Relaxed structures from a DFT study of Zn substituting for Al at the Σ3 (112)[1-10] symmetric tilt grain boundary in CsCl-type NiAl

They can include metastable forms and reference structures, such as a clean host or a free molecule. Learned potentials proposed many of the starting structures, and made any amorphous part.

A periodic cell (Al63Ni64Zn), relaxed in r2SCAN:
128
Lattice="11.455 0 0 0 11.455 0 0 0 11.455" pbc="T T T"
Ni 5.725 0.002 0.002
Ni 8.592 0.002 0.002
Ni 5.725 2.862 0.002
Ni 8.592 2.862 0.002
Ni 0 5.726 0.002
Ni 2.861 5.726 0.002
Ni 5.727 5.728 0
Ni 8.59 5.728 0
Ni 0.001 8.592 0.002
Ni 2.861 8.593 0.002
Ni 5.727 8.591 0
Ni 8.59 8.591 0
Zn 1.431 1.432 1.432
Al 4.282 1.432 1.433
Al 7.159 1.432 1.433
Al 10.035 1.432 1.433
Al 1.431 4.283 1.433
Al 4.296 4.297 1.433
Al 7.159 4.295 1.433
Al 10.021 4.297 1.433
Al 1.431 7.159 1.433
Al 4.295 7.159 1.432
Al 7.159 7.159 1.433
Al 10.023 7.16 1.433
Al 1.431 10.036 1.433
Al 4.296 10.022 1.433
Al 7.159 10.024 1.433
Al 10.021 10.022 1.433
Ni 5.725 0.002 2.863
Ni 8.592 0.001 2.863
Ni 2.875 2.876 2.876
Ni 5.725 2.862 2.863
Ni 8.592 2.862 2.863
Ni 11.442 2.877 2.877
Ni 0.001 5.726 2.863
Ni 2.861 5.726 2.863
Ni 5.727 5.728 2.865
Ni 8.59 5.728 2.865
Ni 0.001 8.593 2.863
Ni 2.861 8.593 2.863
Ni 5.727 8.591 2.865
Ni 8.59 8.591 2.865
Ni 2.875 11.442 2.876
Ni 11.441 11.442 2.877
Al 1.431 1.432 4.284
Al 4.296 1.432 4.297
Al 7.159 1.432 4.296
Al 10.021 1.432 4.297
Al 1.431 4.297 4.297
Al 4.295 4.296 4.296
Al 7.159 4.295 4.295
Al 10.022 4.296 4.297
Al 1.431 7.159 4.296
Al 4.294 7.159 4.295
Al 7.159 7.159 4.297
Al 10.023 7.159 4.295
Al 1.431 10.022 4.297
Al 4.295 10.023 4.297
Al 7.159 10.024 4.295
Al 10.022 10.023 4.297
Ni 0.001 0.002 5.726
Ni 2.861 0.002 5.727
Ni 5.727 0 5.729
Ni 8.59 0 5.729
Ni 0.001 2.862 5.726
Ni 2.861 2.862 5.726
Ni 5.727 2.864 5.729
Ni 8.59 2.864 5.729
Ni -0.001 5.728 5.729
Ni 2.863 5.728 5.729
Ni 5.726 5.727 5.728
Ni 8.591 5.727 5.728
Ni -0.001 8.591 5.729
Ni 2.863 8.591 5.729
Ni 5.726 8.591 5.728
Ni 8.591 8.592 5.728
Al 1.431 1.432 7.16
Al 4.294 1.432 7.16
Al 7.159 1.432 7.16
Al 10.023 1.432 7.16
Al 1.431 4.295 7.16
Al 4.294 4.295 7.16
Al 7.159 4.296 7.16
Al 10.023 4.295 7.16
Al 1.431 7.159 7.16
Al 4.295 7.16 7.16
Al 7.159 7.159 7.16
Al 10.022 7.159 7.16
Al 1.431 10.024 7.16
Al 4.294 10.024 7.16
Al 7.159 10.023 7.16
Al 10.023 10.024 7.16
Ni 0.001 0.002 8.594
Ni 2.861 0.001 8.594
Ni 5.727 0 8.591
Ni 8.59 0 8.591
Ni 0.001 2.862 8.593
Ni 2.861 2.862 8.594
Ni 5.727 2.864 8.591
Ni 8.59 2.864 8.591
Ni -0.001 5.728 8.591
Ni 2.863 5.728 8.591
Ni 5.726 5.727 8.592
Ni 8.591 5.727 8.592
Ni -0.001 8.591 8.591
Ni 2.863 8.591 8.591
Ni 5.726 8.591 8.592
Ni 8.591 8.592 8.592
Al 1.431 1.432 10.037
Al 4.296 1.432 10.023
Al 7.159 1.432 10.024
Al 10.021 1.432 10.023
Al 1.431 4.297 10.023
Al 4.295 4.296 10.024
Al 7.159 4.295 10.025
Al 10.022 4.296 10.024
Al 1.431 7.159 10.024
Al 4.294 7.159 10.025
Al 7.158 7.159 10.023
Al 10.023 7.159 10.025
Al 1.431 10.022 10.023
Al 4.295 10.023 10.023
Al 7.159 10.024 10.025
Al 10.022 10.023 10.024
Ni 2.876 2.877 11.443
Ni 11.442 2.877 11.444
Ni 2.876 11.442 11.443
Ni 11.442 11.443 11.444

A periodic cell (Al87Ni88Zn), relaxed in r2SCAN with the first 24 atoms held:
176
Lattice="8.0999 4.9602 0 -8.0999 4.9602 0 0 0 25.9508" pbc="T T T"
Al -1.013 0.835 0
Ni -5.063 3.319 0
Ni -1.013 3.319 0
Ni 3.037 3.319 0
Al -5.063 5.794 0
Al -1.012 5.795 0
Al 3.037 5.795 0
Ni -1.012 8.279 0
Al -3.038 2.48 1.306
Al 1.012 2.48 1.306
Ni -7.088 4.926 1.26
Ni -3.038 4.926 1.26
Ni 1.012 4.926 1.26
Ni 5.063 4.926 1.26
Al -3.037 7.44 1.306
Al 1.012 7.44 1.306
Al -3.038 2.48 24.645
Al 1.012 2.48 24.645
Al -3.037 7.44 24.645
Al 1.012 7.44 24.645
Ni -7.088 4.926 24.691
Ni -3.038 4.926 24.691
Ni 1.012 4.926 24.691
Ni 5.063 4.926 24.691
Ni -1.013 1.648 2.353
Al -5.063 4.138 2.384
Al -1.013 4.138 2.384
Al 3.038 4.138 2.384
Ni -5.063 6.608 2.354
Ni -1.013 6.608 2.355
Ni 3.037 6.608 2.354
Al -1.013 9.099 2.385
Al 1.011 0.83 3.562
Ni -3.037 3.328 3.581
Ni 1.012 3.328 3.581
Ni 5.063 3.328 3.583
Al -3.038 5.791 3.561
Al 1.012 5.791 3.561
Al 5.062 5.791 3.562
Ni 1.012 8.288 3.583
Al -1.013 2.49 4.727
Al 3.036 2.49 4.726
Ni -5.063 4.974 4.735
Ni -1.013 4.975 4.734
Ni 3.037 4.974 4.735
Ni 7.087 4.974 4.738
Al -1.013 7.451 4.728
Al 3.038 7.45 4.726
Ni 1.012 1.674 5.884
Al -3.037 4.147 5.911
Al 1.012 4.147 5.912
Al 5.062 4.147 5.913
Ni -3.038 6.634 5.882
Ni 1.013 6.634 5.882
Ni 5.063 6.634 5.884
Al 1.012 9.107 5.913
Al -1.013 0.825 7.068
Ni -5.061 3.299 7.093
Ni -1.012 3.298 7.095
Ni 3.036 3.299 7.093
Al -5.064 5.786 7.066
Al -1.012 5.787 7.063
Al 3.039 5.787 7.066
Ni -1.013 8.26 7.099
Ni -7.09 4.957 8.247
Ni -3.037 4.961 8.244
Ni 1.012 4.961 8.244
Ni 5.066 4.957 8.247
Al -3.039 7.445 8.248
Al 1.013 7.444 8.248
Al -3.038 2.484 8.25
Al 1.012 2.484 8.251
Ni -1.013 1.646 9.394
Al -5.061 4.147 9.414
Al -1.013 4.147 9.415
Al 3.036 4.147 9.414
Ni -5.061 6.609 9.395
Ni -1.013 6.603 9.37
Ni 3.035 6.609 9.395
Al -1.012 9.097 9.435
Al 1.013 0.841 10.591
Ni -3.038 3.335 10.619
Ni 1.013 3.335 10.619
Ni 5.043 3.335 10.607
Al -3.027 5.809 10.598
Al 1.002 5.809 10.598
Al 5.061 5.801 10.591
Ni 1.032 8.295 10.606
Al -1.013 2.508 11.667
Al 3.033 2.498 11.67
Ni -5.06 5.012 11.714
Ni -1.013 4.996 11.72
Ni 3.035 5.012 11.714
Ni 7.087 5.049 11.727
Zn -1.013 7.463 11.685
Al 3.041 7.459 11.67
Ni 1.007 1.648 12.974
Al -3.038 4.132 12.976
Al 1.011 4.132 12.976
Al 5.061 4.13 12.965
Ni -3.079 6.6 12.987
Ni 1.049 6.6 12.986
Ni 5.062 6.608 12.974
Al 1.012 9.089 12.965
Ni -5.065 4.992 14.233
Ni -1.014 4.984 14.237
Ni 3.037 4.992 14.233
Ni 7.086 4.985 14.231
Al -1.014 7.428 14.228
Al -1.014 2.472 14.28
Al 3.032 2.479 14.282
Al 3.04 7.439 14.281
Ni -3.037 3.312 15.329
Ni 1.01 3.312 15.329
Ni 5.069 3.311 15.315
Ni 1.003 8.271 15.316
Al 1.011 0.821 15.356
Al -3.039 5.783 15.356
Al 1.012 5.783 15.356
Al 5.062 5.781 15.356
Al -5.067 4.129 16.532
Al -1.013 4.131 16.535
Al 3.04 4.129 16.532
Ni -1.014 6.599 16.541
Al -1.013 9.087 16.527
Ni -1.014 1.631 16.557
Ni -5.066 6.592 16.558
Ni 3.039 6.592 16.557
Al -3.038 2.47 17.7
Al 1.011 2.47 17.7
Ni -7.091 4.944 17.705
Ni -3.04 4.946 17.705
Ni 1.014 4.946 17.705
Ni 5.065 4.944 17.705
Al -3.037 7.431 17.694
Al 1.011 7.43 17.694
Al -1.013 0.817 18.885
Ni -5.065 3.287 18.855
Ni -1.013 3.29 18.856
Ni 3.039 3.287 18.855
Al -5.064 5.775 18.884
Al -1.013 5.778 18.878
Al 3.038 5.775 18.884
Ni -1.013 8.249 18.851
Al -3.039 4.139 20.037
Al 1.012 4.139 20.037
Al 5.063 4.138 20.037
Al 1.011 9.099 20.037
Ni 1.012 1.667 20.068
Ni -3.038 6.627 20.064
Ni 1.011 6.627 20.064
Ni 5.061 6.627 20.068
Al -1.013 2.485 21.224
Al 3.038 2.483 21.223
Ni -5.064 4.967 21.214
Ni -1.014 4.97 21.211
Ni 3.037 4.967 21.214
Ni 7.086 4.969 21.215
Al -1.013 7.444 21.222
Al 3.036 7.443 21.223
Al 1.012 0.826 22.389
Ni -3.038 3.324 22.368
Ni 1.013 3.323 22.368
Ni 5.063 3.323 22.368
Al -3.038 5.787 22.388
Al 1.012 5.787 22.388
Al 5.062 5.787 22.389
Ni 1.012 8.284 22.368
Ni -1.013 1.646 23.597
Al -5.063 4.136 23.566
Al -1.013 4.137 23.565
Al 3.037 4.136 23.566
Ni -5.062 6.606 23.597
Ni -1.013 6.606 23.596
Ni 3.037 6.606 23.597
Al -1.013 9.096 23.566

A periodic cell (Al87Ni88Zn), relaxed in r2SCAN with the first 24 atoms held:
176
Lattice="8.0999 4.9602 0 -8.0999 4.9602 0 0 0 25.9508" pbc="T T T"
Al -1.013 0.835 0
Ni -5.063 3.319 0
Ni -1.013 3.319 0
Ni 3.037 3.319 0
Al -5.063 5.794 0
Al -1.012 5.795 0
Al 3.037 5.795 0
Ni -1.012 8.279 0
Al -3.038 2.48 1.306
Al 1.012 2.48 1.306
Ni -7.088 4.926 1.26
Ni -3.038 4.926 1.26
Ni 1.012 4.926 1.26
Ni 5.063 4.926 1.26
Al -3.037 7.44 1.306
Al 1.012 7.44 1.306
Al -3.038 2.48 24.645
Al 1.012 2.48 24.645
Al -3.037 7.44 24.645
Al 1.012 7.44 24.645
Ni -7.088 4.926 24.691
Ni -3.038 4.926 24.691
Ni 1.012 4.926 24.691
Ni 5.063 4.926 24.691
Ni -1.013 1.647 2.354
Al -5.063 4.138 2.384
Al -1.013 4.137 2.384
Al 3.037 4.138 2.384
Ni -5.063 6.608 2.354
Ni -1.013 6.607 2.353
Ni 3.037 6.608 2.354
Al -1.013 9.098 2.385
Al 1.012 0.83 3.562
Ni -3.037 3.327 3.581
Ni 1.012 3.327 3.581
Ni 5.062 3.327 3.581
Al -3.038 5.79 3.561
Al 1.012 5.79 3.562
Al 5.062 5.79 3.562
Ni 1.013 8.287 3.581
Al -1.013 2.488 4.727
Al 3.037 2.491 4.726
Ni -5.062 4.976 4.734
Ni -1.013 4.971 4.733
Ni 3.035 4.976 4.734
Ni 7.087 4.973 4.738
Al -1.013 7.449 4.725
Al 3.038 7.451 4.726
Ni 1.011 1.674 5.885
Al -3.038 4.147 5.911
Al 1.012 4.147 5.911
Al 5.061 4.147 5.909
Ni -3.038 6.636 5.884
Ni 1.012 6.636 5.884
Ni 5.064 6.634 5.885
Al 1.013 9.108 5.909
Al -1.013 0.819 7.075
Ni -5.064 3.3 7.094
Ni -1.013 3.295 7.092
Ni 3.039 3.3 7.094
Al -5.061 5.789 7.065
Al -1.013 5.784 7.061
Al 3.036 5.789 7.065
Ni -1.013 8.251 7.07
Al -3.039 2.486 8.248
Al 1.013 2.486 8.248
Ni -7.069 4.968 8.231
Ni -3.037 4.963 8.239
Ni 1.011 4.964 8.24
Ni 5.044 4.967 8.232
Al -3.03 7.452 8.254
Al 1.004 7.452 8.254
Ni -1.013 1.671 9.393
Al -5.06 4.145 9.413
Al -1.013 4.144 9.414
Al 3.035 4.145 9.414
Ni -5.063 6.609 9.393
Ni -1.013 6.583 9.387
Ni 3.036 6.609 9.393
Zn -1.013 9.102 9.417
Al 1.003 0.829 10.586
Ni -3.037 3.324 10.619
Ni 1.011 3.324 10.619
Ni 5.04 3.322 10.63
Al -3.039 5.796 10.59
Al 1.012 5.796 10.59
Al 5.071 5.79 10.586
Ni 1.033 8.282 10.629
Al -1.013 7.471 11.649
Al -1.013 2.502 11.67
Al 3.033 2.492 11.67
Ni -5.065 5.008 11.713
Ni -1.013 5.02 11.717
Ni 3.039 5.008 11.714
Ni 7.087 5.025 11.743
Al 3.041 7.452 11.669
Ni 1.009 1.651 12.973
Al -3.039 4.136 12.973
Al 1.012 4.136 12.974
Al 5.06 4.135 12.975
Ni -3.04 6.612 12.97
Ni 1.009 6.611 12.97
Ni 5.061 6.611 12.972
Al 1.013 9.095 12.975
Ni -5.064 4.997 14.234
Ni -1.014 4.994 14.233
Ni 3.036 4.997 14.235
Ni 7.086 4.993 14.241
Al -1.014 2.48 14.28
Al 3.036 2.483 14.281
Al -1.014 7.441 14.271
Al 3.036 7.443 14.28
Ni -3.038 3.318 15.327
Ni 1.011 3.318 15.327
Ni 5.063 3.317 15.327
Ni 1.01 8.277 15.327
Al 1.012 0.827 15.359
Al -3.038 5.787 15.356
Al 1.011 5.788 15.356
Al 5.061 5.787 15.359
Al -5.064 4.135 16.535
Al -1.014 4.135 16.535
Al 3.037 4.135 16.535
Al -1.014 9.094 16.537
Ni -1.014 1.637 16.557
Ni -5.063 6.598 16.557
Ni -1.014 6.599 16.554
Ni 3.035 6.598 16.557
Al -3.039 2.477 17.7
Al 1.012 2.476 17.7
Ni -7.088 4.952 17.71
Ni -3.038 4.952 17.708
Ni 1.012 4.952 17.708
Ni 5.062 4.952 17.71
Al -3.038 7.437 17.7
Al 1.011 7.436 17.7
Al -1.013 0.821 18.886
Ni -5.063 3.292 18.857
Ni -1.013 3.293 18.857
Ni 3.037 3.292 18.857
Al -5.063 5.78 18.885
Al -1.013 5.781 18.884
Al 3.036 5.78 18.885
Ni -1.013 8.253 18.857
Al -3.038 4.142 20.039
Al 1.012 4.142 20.039
Al 5.062 4.142 20.04
Al 1.012 9.102 20.04
Ni 1.012 1.67 20.068
Ni -3.038 6.63 20.067
Ni 1.011 6.63 20.067
Ni 5.061 6.63 20.068
Al -1.013 2.486 21.224
Al 3.037 2.486 21.225
Ni -5.063 4.971 21.215
Ni -1.014 4.971 21.215
Ni 3.036 4.971 21.215
Ni 7.086 4.971 21.215
Al -1.013 7.446 21.225
Al 3.037 7.446 21.224
Al 1.012 0.828 22.39
Ni -3.038 3.325 22.368
Ni 1.012 3.324 22.368
Ni 5.062 3.325 22.369
Al -3.038 5.788 22.39
Al 1.012 5.788 22.39
Al 5.062 5.788 22.39
Ni 1.012 8.285 22.369
Ni -1.013 1.646 23.597
Al -5.063 4.137 23.567
Al -1.013 4.137 23.566
Al 3.037 4.137 23.567
Ni -5.063 6.606 23.597
Ni -1.013 6.606 23.596
Ni 3.037 6.606 23.597
Al -1.013 9.097 23.567

A periodic cell (Al87Ni88Zn), relaxed in r2SCAN with the first 24 atoms held:
176
Lattice="8.0999 4.9602 0 -8.0999 4.9602 0 0 0 25.9508" pbc="T T T"
Al -1.013 0.835 0
Ni -5.063 3.319 0
Ni -1.013 3.319 0
Ni 3.037 3.319 0
Al -5.063 5.794 0
Al -1.012 5.795 0
Al 3.037 5.795 0
Ni -1.012 8.279 0
Al -3.038 2.48 1.306
Al 1.012 2.48 1.306
Ni -7.088 4.926 1.26
Ni -3.038 4.926 1.26
Ni 1.012 4.926 1.26
Ni 5.063 4.926 1.26
Al -3.037 7.44 1.306
Al 1.012 7.44 1.306
Al -3.038 2.48 24.645
Al 1.012 2.48 24.645
Al -3.037 7.44 24.645
Al 1.012 7.44 24.645
Ni -7.088 4.926 24.691
Ni -3.038 4.926 24.691
Ni 1.012 4.926 24.691
Ni 5.063 4.926 24.691
Ni -1.014 1.647 2.353
Al -5.063 4.137 2.383
Al -1.013 4.137 2.383
Al 3.038 4.137 2.384
Ni -5.063 6.607 2.353
Ni -1.013 6.607 2.354
Ni 3.037 6.607 2.353
Al -1.013 9.098 2.385
Al 1.011 0.829 3.561
Ni -3.038 3.327 3.58
Ni 1.012 3.326 3.582
Ni 5.062 3.326 3.582
Al -3.038 5.79 3.562
Al 1.013 5.789 3.561
Al 5.062 5.789 3.562
Ni 1.013 8.287 3.582
Al -1.014 2.488 4.726
Al 3.037 2.488 4.726
Ni -5.064 4.972 4.732
Ni -1.012 4.973 4.732
Ni 3.038 4.971 4.736
Ni 7.086 4.972 4.737
Al -1.012 7.448 4.726
Al 3.038 7.448 4.725
Ni 1.01 1.674 5.88
Al -3.038 4.144 5.908
Al 1.012 4.146 5.911
Al 5.062 4.143 5.913
Ni -3.038 6.633 5.885
Ni 1.015 6.634 5.88
Ni 5.062 6.631 5.883
Al 1.012 9.106 5.91
Al -1.013 0.824 7.066
Ni -5.062 3.297 7.094
Ni -1.013 3.297 7.095
Ni 3.038 3.296 7.094
Al -5.064 5.784 7.061
Al -1.011 5.785 7.061
Al 3.038 5.784 7.065
Ni -1.012 8.257 7.094
Al -3.038 2.479 8.249
Al 1.008 2.483 8.248
Ni -3.038 4.949 8.216
Ni -7.085 4.958 8.241
Ni 1.01 4.958 8.241
Ni 5.062 4.951 8.243
Al 1.017 7.444 8.248
Al -3.038 7.433 8.26
Ni -1.015 1.648 9.393
Al -5.054 4.148 9.419
Al -1.021 4.149 9.42
Al 3.036 4.142 9.414
Ni -5.088 6.612 9.377
Ni -0.988 6.614 9.378
Ni 3.038 6.607 9.393
Al -1.011 9.103 9.414
Al 1.009 0.83 10.591
Ni -3.038 3.303 10.621
Ni 1.016 3.319 10.621
Ni 5.063 3.351 10.617
Zn -3.038 5.8 10.586
Al 1.015 5.79 10.591
Al 5.062 5.795 10.592
Ni 1.009 8.279 10.62
Al -1.011 2.488 11.669
Al 3.051 2.477 11.66
Ni -5.082 4.992 11.725
Ni -0.994 4.994 11.727
Ni 3.038 4.999 11.716
Ni 7.087 5.001 11.717
Al -1.027 7.439 11.661
Al 3.035 7.446 11.669
Ni 1.012 1.647 12.972
Al -3.039 4.137 12.967
Al 1.013 4.131 12.973
Al 5.061 4.132 12.975
Ni -3.039 6.609 13
Ni 1.008 6.607 12.972
Ni 5.06 6.61 12.976
Al 1.011 9.091 12.973
Ni -5.062 5.001 14.237
Ni -1.016 5 14.238
Ni 3.035 5.001 14.234
Ni 7.087 5 14.234
Al -1.015 2.487 14.28
Al 3.036 2.487 14.278
Al -1.014 7.446 14.277
Al 3.036 7.447 14.28
Ni -3.039 3.32 15.329
Ni 1.011 3.321 15.327
Ni 5.061 3.322 15.329
Ni 1.01 8.281 15.327
Al 1.012 0.83 15.358
Al -3.039 5.79 15.363
Al 1.011 5.79 15.358
Al 5.061 5.791 15.358
Al -5.064 4.138 16.536
Al -1.013 4.138 16.537
Al 3.036 4.138 16.535
Al -1.013 9.098 16.535
Ni -1.014 1.641 16.557
Ni -5.065 6.602 16.557
Ni -1.013 6.602 16.557
Ni 3.036 6.601 16.557
Al -3.038 2.479 17.7
Al 1.011 2.479 17.701
Ni -7.088 4.955 17.709
Ni -3.038 4.954 17.711
Ni 1.012 4.955 17.709
Ni 5.062 4.954 17.708
Al -3.038 7.439 17.7
Al 1.012 7.44 17.7
Al -1.013 0.823 18.885
Ni -5.063 3.295 18.858
Ni -1.013 3.295 18.858
Ni 3.037 3.295 18.857
Al -5.064 5.783 18.886
Al -1.013 5.783 18.886
Al 3.037 5.783 18.886
Ni -1.013 8.255 18.857
Al -3.038 4.144 20.04
Al 1.012 4.144 20.04
Al 5.061 4.143 20.039
Al 1.012 9.104 20.04
Ni 1.011 1.672 20.068
Ni -3.039 6.631 20.068
Ni 1.012 6.632 20.068
Ni 5.061 6.631 20.068
Al -1.013 2.487 21.225
Al 3.037 2.487 21.225
Ni -5.064 4.972 21.215
Ni -1.013 4.972 21.215
Ni 3.036 4.972 21.215
Ni 7.086 4.972 21.215
Al -1.013 7.447 21.224
Al 3.037 7.447 21.225
Al 1.012 0.828 22.39
Ni -3.038 3.325 22.369
Ni 1.012 3.325 22.369
Ni 5.062 3.325 22.369
Al -3.038 5.789 22.39
Al 1.012 5.788 22.39
Al 5.062 5.788 22.39
Ni 1.012 8.286 22.369
Ni -1.013 1.646 23.597
Al -5.063 4.137 23.567
Al -1.013 4.137 23.567
Al 3.037 4.137 23.567
Ni -5.063 6.607 23.597
Ni -1.013 6.607 23.597
Ni 3.037 6.607 23.597
Al -1.013 9.097 23.566

A periodic cell (Al87Ni88Zn), relaxed in r2SCAN with the first 24 atoms held:
176
Lattice="8.0999 4.9602 0 -8.0999 4.9602 0 0 0 25.9508" pbc="T T T"
Al -1.013 0.835 0
Ni -5.063 3.319 0
Ni -1.013 3.319 0
Ni 3.037 3.319 0
Al -5.063 5.794 0
Al -1.012 5.795 0
Al 3.037 5.795 0
Ni -1.012 8.279 0
Al -3.038 2.48 1.306
Al 1.012 2.48 1.306
Ni -7.088 4.926 1.26
Ni -3.038 4.926 1.26
Ni 1.012 4.926 1.26
Ni 5.063 4.926 1.26
Al -3.037 7.44 1.306
Al 1.012 7.44 1.306
Al -3.038 2.48 24.645
Al 1.012 2.48 24.645
Al -3.037 7.44 24.645
Al 1.012 7.44 24.645
Ni -7.088 4.926 24.691
Ni -3.038 4.926 24.691
Ni 1.012 4.926 24.691
Ni 5.063 4.926 24.691
Ni -1.013 1.647 2.354
Al -5.063 4.138 2.384
Al -1.013 4.138 2.384
Al 3.037 4.138 2.384
Ni -5.063 6.607 2.353
Ni -1.013 6.607 2.353
Ni 3.037 6.607 2.354
Al -1.012 9.098 2.384
Al 1.012 0.83 3.561
Ni -3.038 3.327 3.581
Ni 1.012 3.327 3.582
Ni 5.062 3.327 3.581
Al -3.038 5.79 3.56
Al 1.012 5.79 3.561
Al 5.062 5.79 3.561
Ni 1.013 8.287 3.582
Al -1.013 2.489 4.726
Al 3.037 2.489 4.725
Ni -5.063 4.973 4.734
Ni -1.014 4.973 4.734
Ni 3.037 4.973 4.735
Ni 7.087 4.973 4.735
Al -1.012 7.449 4.725
Al 3.038 7.449 4.726
Ni 1.012 1.674 5.882
Al -3.038 4.144 5.91
Al 1.011 4.146 5.911
Al 5.062 4.145 5.912
Ni -3.038 6.632 5.88
Ni 1.012 6.634 5.883
Ni 5.062 6.631 5.884
Al 1.013 9.106 5.911
Al -1.013 0.824 7.065
Ni -5.062 3.295 7.094
Ni -1.014 3.295 7.094
Ni 3.036 3.296 7.091
Al -5.062 5.784 7.063
Al -1.013 5.784 7.064
Al 3.037 5.784 7.065
Ni -1.011 8.256 7.091
Al 1.012 2.482 8.249
Ni -7.085 4.958 8.241
Ni -3.038 4.952 8.241
Ni 1.01 4.958 8.242
Ni 5.062 4.953 8.248
Al -3.038 7.437 8.242
Al 1.013 7.442 8.249
Al -3.038 2.477 8.251
Ni -1.014 1.646 9.393
Al -5.063 4.141 9.415
Al -1.012 4.141 9.415
Al 3.034 4.143 9.413
Ni -5.062 6.606 9.393
Ni -1.014 6.606 9.393
Ni 3.038 6.606 9.393
Al -1.009 9.103 9.413
Al 1.016 0.837 10.591
Ni -3.038 3.32 10.616
Ni 1.014 3.325 10.623
Ni 5.062 3.315 10.578
Al -3.038 5.791 10.589
Al 1.008 5.797 10.591
Al 5.062 5.782 10.608
Ni 1.01 8.285 10.623
Al -1.014 2.49 11.67
Al 3.05 2.499 11.671
Ni -5.062 5.008 11.715
Ni -1.014 5.008 11.715
Ni 3.013 5.01 11.71
Ni 7.111 5.011 11.71
Al -1.027 7.46 11.671
Al 3.037 7.45 11.67
Ni 1.016 1.652 12.973
Al -3.039 4.127 12.974
Al 1.007 4.135 12.974
Zn 5.061 4.121 12.975
Ni -3.04 6.578 12.973
Ni 1.003 6.612 12.973
Ni 5.06 6.62 12.973
Al 1.016 9.095 12.974
Ni -5.063 5.002 14.233
Ni -1.015 5.002 14.233
Ni 3.011 5.005 14.238
Ni 7.11 5.005 14.238
Al -1.015 2.485 14.279
Al 3.05 2.494 14.278
Al 3.036 7.445 14.279
Al -1.028 7.454 14.278
Ni -3.039 3.316 15.332
Ni 1.013 3.322 15.325
Al 5.061 5.778 15.34
Ni 1.01 8.282 15.325
Al 1.015 0.834 15.358
Ni 5.061 3.311 15.371
Al -3.039 5.788 15.36
Al 1.008 5.794 15.358
Al -5.064 4.138 16.534
Al -1.013 4.138 16.534
Al 3.033 4.14 16.536
Al -1.01 9.1 16.536
Ni -1.015 1.643 16.556
Ni -5.063 6.603 16.557
Ni -1.015 6.603 16.557
Ni 3.037 6.603 16.556
Al -3.038 2.474 17.698
Al 1.011 2.48 17.7
Ni -3.038 4.949 17.709
Ni -7.086 4.956 17.709
Ni 1.009 4.956 17.709
Ni 5.062 4.95 17.702
Al -3.039 7.435 17.707
Al 1.012 7.44 17.7
Al -1.013 0.821 18.884
Ni -5.062 3.293 18.856
Ni -1.014 3.293 18.856
Ni 3.035 3.294 18.859
Al -5.063 5.782 18.886
Al -1.014 5.782 18.886
Al 3.037 5.782 18.884
Ni -1.012 8.254 18.859
Al -3.038 4.142 20.04
Al 1.011 4.144 20.039
Al 5.062 4.143 20.038
Al 1.013 9.104 20.039
Ni 1.012 1.671 20.067
Ni -3.039 6.63 20.07
Ni 1.012 6.632 20.067
Ni 5.061 6.629 20.066
Al -1.014 2.487 21.224
Al 3.037 2.487 21.225
Ni -5.063 4.971 21.215
Ni -1.014 4.971 21.216
Ni 3.037 4.971 21.214
Ni 7.086 4.971 21.214
Al -1.013 7.447 21.225
Al 3.037 7.447 21.224
Al 1.012 0.828 22.389
Ni -3.038 3.326 22.37
Ni 1.012 3.325 22.369
Ni 5.062 3.325 22.369
Al -3.038 5.788 22.391
Al 1.012 5.788 22.389
Al 5.062 5.788 22.389
Ni 1.013 8.286 22.368
Ni -1.013 1.647 23.597
Al -5.063 4.137 23.567
Al -1.013 4.137 23.567
Al 3.037 4.137 23.567
Ni -5.063 6.607 23.598
Ni -1.012 6.607 23.597
Ni 3.037 6.607 23.597
Al -1.013 9.097 23.566
